Relaxed surfaces of AlTa2N3 (P63/mmc)

Miller indices refer to the conventional cell with roughly a = 2.9 Å, c = 16.0 Å. A slab's termination, or an adsorbate's site, needn't be the most stable one. Unless it was free, the lattice is the bulk crystal's, which may come from another functional.

A (10-10) slab (10 Al, 30 N and 20 Ta atoms), relaxed in r2SCAN:
60
Lattice="2.9221 0 0 0 16.0157 0 0 0 28.3965" pbc="T T F"
Ta 1.461 10.582 7.558
Ta 1.461 13.442 7.558
N 0 9.159 8.347
N 0 14.865 8.347
N 0 12.012 8.38
Al 1.461 8.088 9.236
Al 1.461 15.936 9.236
N 0 1.096 9.945
N 0 6.912 9.945
Ta 0 10.592 10.044
Ta 0 13.431 10.044
N 0 4.004 10.087
Ta 1.461 2.585 10.715
Ta 1.461 5.423 10.715
N 1.461 9.17 10.889
N 1.461 12.012 10.892
N 1.461 14.854 10.889
Al 0 0.019 11.666
Al 0 7.989 11.666
N 1.461 4.004 12.442
N 1.461 1.146 12.456
N 1.461 6.862 12.456
Ta 1.461 10.577 12.577
Ta 1.461 13.446 12.577
Ta 0 2.572 13.285
Ta 0 5.435 13.285
N 0 9.133 13.394
N 0 12.012 13.413
N 0 14.891 13.394
Al 1.461 0 14.198
Al 1.461 8.008 14.198
N 0 1.125 15.002
N 0 4.004 14.983
N 0 6.883 15.002
Ta 0 10.58 15.112
Ta 0 13.443 15.112
Ta 1.461 2.569 15.819
Ta 1.461 5.438 15.819
N 1.461 9.154 15.94
N 1.461 14.87 15.94
N 1.461 12.012 15.954
Al 0 8.027 16.73
Al 0 15.997 16.73
N 1.461 1.162 17.507
N 1.461 4.004 17.505
N 1.461 6.846 17.507
Ta 1.461 10.593 17.682
Ta 1.461 13.431 17.682
N 0 12.012 18.309
Ta 0 2.584 18.353
Ta 0 5.423 18.353
N 0 9.104 18.451
N 0 14.92 18.451
Al 1.461 0.08 19.16
Al 1.461 7.928 19.16
N 0 1.151 20.049
N 0 4.004 20.016
N 0 6.857 20.049
Ta 1.461 2.574 20.839
Ta 1.461 5.434 20.839

A (20-21) slab (18 Al, 54 N and 36 Ta atoms), relaxed in r2SCAN with the first 45 atoms held:
108
Lattice="2.9221 0 0 1.461 32.1313 0 0 0 27.9502" pbc="T T F"
Ta 1.461 21.058 11.671
N 1.461 0.66 11.751
N 1.461 3.526 11.978
N 1.461 24.741 11.962
Al 2.922 15.567 12.083
N 1.461 6.393 12.204
N 1.461 27.608 12.188
N 1.461 30.475 12.415
Ta 1.461 10.077 12.495
Ta 2.922 2.028 12.706
Ta 1.461 12.942 12.722
Al 2.922 23.55 12.714
Ta 2.922 4.892 12.932
N 1.461 16.626 13.013
N 2.922 8.576 13.223
N 1.461 19.492 13.239
Al 2.922 31.533 13.344
N 2.922 11.443 13.45
N 1.461 22.359 13.466
N 2.922 14.31 13.676
Ta 1.461 26.043 13.757
Al 1.461 7.385 13.975
Ta 2.922 17.994 13.967
Ta 1.461 28.908 13.983
Ta 2.922 20.858 14.193
N 2.922 0.46 14.274
N 2.922 3.327 14.501
N 2.922 24.542 14.484
Al 1.461 15.368 14.606
N 2.922 6.194 14.727
N 2.922 27.409 14.711
N 2.922 30.276 14.937
Ta 2.922 9.878 15.018
Ta 1.461 1.829 15.228
Ta 2.922 12.742 15.244
Al 1.461 23.351 15.236
Ta 1.461 4.693 15.455
N 2.922 16.426 15.536
N 1.461 8.377 15.746
N 2.922 19.293 15.762
Al 1.461 31.334 15.867
N 1.461 11.244 15.972
N 2.922 22.16 15.989
N 1.461 14.111 16.199
Ta 2.922 25.844 16.28
Ta 1.461 10.454 7.521
Ta 1.461 13.345 7.749
N 2.922 8.974 8.199
N 2.922 11.837 8.43
Al 2.922 31.845 8.469
N 2.922 14.7 8.648
Ta 1.461 26.408 8.767
Ta 1.461 29.283 8.908
Al 1.461 7.833 9.035
N 2.922 0.817 9.248
N 2.922 24.927 9.447
N 2.922 3.706 9.63
N 2.922 6.611 9.677
Al 1.461 15.707 9.654
N 2.922 27.792 9.671
Ta 2.922 10.287 9.988
N 2.922 30.609 9.977
Ta 1.461 2.245 10.146
Ta 2.922 13.124 10.21
Al 1.461 23.779 10.283
Ta 1.461 5.074 10.357
N 2.922 16.806 10.478
N 1.461 8.801 10.729
N 1.461 11.639 10.933
N 2.922 19.691 10.912
Al 1.461 31.724 10.851
N 2.922 22.574 10.95
N 1.461 14.474 11.171
Ta 2.922 26.245 11.236
Ta 1.461 18.225 11.401
Al 2.922 7.568 11.464
Ta 2.922 29.09 11.456
Al 2.922 7.227 16.497
Ta 1.461 17.799 16.471
Ta 2.922 28.677 16.55
Ta 1.461 20.655 16.707
N 1.461 0.291 16.771
N 1.461 3.123 17.01
N 1.461 24.333 16.997
N 1.461 27.213 17.036
N 1.461 5.95 17.217
Al 2.922 15.127 17.32
N 1.461 30.092 17.468
Ta 1.461 9.708 17.612
Ta 2.922 1.642 17.739
Al 2.922 23.122 17.666
Ta 1.461 12.571 17.878
Ta 2.922 4.479 17.957
N 1.461 16.352 18.076
N 2.922 8.125 18.276
N 1.461 19.121 18.255
Al 2.922 31.195 18.298
N 2.922 10.984 18.36
N 1.461 21.985 18.502
N 2.922 13.724 18.563
Al 1.461 6.944 18.909
Ta 2.922 17.642 18.94
Ta 2.922 20.505 19.173
N 2.922 0.063 19.296
N 2.922 2.925 19.513
N 2.922 5.768 19.751
Ta 1.461 1.421 20.203
Ta 1.461 4.302 20.426

A (10-11) slab (10 Al, 30 N and 20 Ta atoms), relaxed in r2SCAN with the first 21 atoms held:
60
Lattice="2.9221 0 0 1.461 16.2144 0 0 0 27.4297" pbc="T T F"
N 1.461 14.047 11.456
N 1.461 5.874 11.872
Ta 2.922 1.483 12.033
Ta 1.461 9.524 12.449
Ta 2.922 4.321 12.481
Al 2.922 15.03 12.465
Ta 1.461 12.362 12.898
N 2.922 7.971 13.058
N 2.922 10.811 13.507
N 1.461 16.012 13.474
Al 1.461 6.725 13.715
N 2.922 2.638 13.923
N 2.922 13.652 13.955
N 2.922 5.479 14.372
Ta 1.461 1.088 14.532
Ta 2.922 9.129 14.949
Ta 1.461 3.926 14.981
Al 1.461 14.635 14.965
Ta 2.922 11.967 15.397
N 1.461 7.576 15.557
N 2.922 15.617 15.974
Ta 1.461 10.282 7.51
Al 2.922 15.725 7.629
Ta 1.461 13.14 7.867
N 2.922 8.756 8.073
N 2.922 0.549 8.488
N 2.922 11.593 8.51
Al 1.461 7.557 8.825
N 2.922 14.376 9.036
N 2.922 3.402 9.096
N 2.922 6.29 9.371
Ta 1.461 1.906 9.495
Ta 1.461 4.706 9.928
Ta 2.922 9.932 9.961
Al 1.461 15.42 9.995
Ta 2.922 12.746 10.393
N 1.461 8.394 10.587
N 1.461 0.214 10.967
N 1.461 11.209 11.006
Al 2.922 7.105 11.225
N 1.461 3.035 11.421
N 1.461 10.409 16.008
Al 2.922 6.369 16.213
N 1.461 2.24 16.404
N 1.461 13.225 16.442
N 1.461 5.042 16.834
Ta 2.922 0.692 17.009
Ta 2.922 3.517 17.454
Ta 1.461 8.755 17.52
Al 2.922 14.172 17.652
Ta 1.461 11.583 18.007
N 2.922 7.129 18.056
N 2.922 9.966 18.367
N 1.461 15.333 18.492
Al 1.461 5.907 18.596
N 2.922 12.681 18.781
N 2.922 1.866 18.888
N 2.922 4.677 19.35
Ta 1.461 0.336 19.455
Ta 1.461 3.173 19.901

A (10-12) slab (10 Al, 30 N and 20 Ta atoms), relaxed in r2SCAN:
60
Lattice="2.9221 0 0 0 16.7964 0 0 0 27.0893" pbc="T T F"
N 1.461 0.927 7.609
Ta 0 10.599 7.997
N 1.461 9.026 8.292
N 1.461 3.591 8.407
Ta 0 1.939 8.523
Al 1.461 16.118 8.548
Al 0 7.677 8.843
Ta 0 13.394 8.767
N 1.461 6.381 9.166
N 1.461 11.742 9.152
Ta 0 4.676 9.425
N 0 0.048 9.824
N 1.461 14.366 10.082
Ta 1.461 9.859 10.358
N 0 2.812 10.668
N 0 8.255 10.728
Ta 1.461 1.182 11.05
Al 1.461 6.847 11.121
Al 0 15.279 11.098
Ta 1.461 12.569 11.2
N 0 5.549 11.558
N 0 10.949 11.585
Ta 1.461 3.923 11.903
N 1.461 16.104 12.25
N 0 13.673 12.434
Ta 0 9.064 12.765
N 1.461 2.044 13.091
N 1.461 7.442 13.107
Ta 0 0.42 13.464
Al 0 6.111 13.545
Al 1.461 14.509 13.545
Ta 0 11.801 13.625
N 1.461 4.779 13.982
N 1.461 10.177 13.998
Ta 0 3.158 14.325
N 0 15.345 14.656
N 1.461 12.913 14.839
Ta 1.461 8.299 15.186
N 0 1.272 15.504
N 0 6.672 15.531
Ta 1.461 16.448 15.889
Al 1.461 5.374 15.969
Ta 1.461 11.04 16.039
Al 0 13.739 15.991
N 0 3.966 16.361
N 0 9.409 16.422
Ta 1.461 2.362 16.731
N 1.461 14.652 17.008
N 0 12.173 17.265
Ta 0 7.545 17.665
N 1.461 0.48 17.938
N 1.461 5.84 17.923
Al 0 4.544 18.247
Ta 0 15.624 18.322
Al 1.461 12.9 18.541
Ta 0 10.282 18.566
N 1.461 8.63 18.683
N 1.461 3.195 18.797
Ta 0 1.622 19.092
N 1.461 11.294 19.48
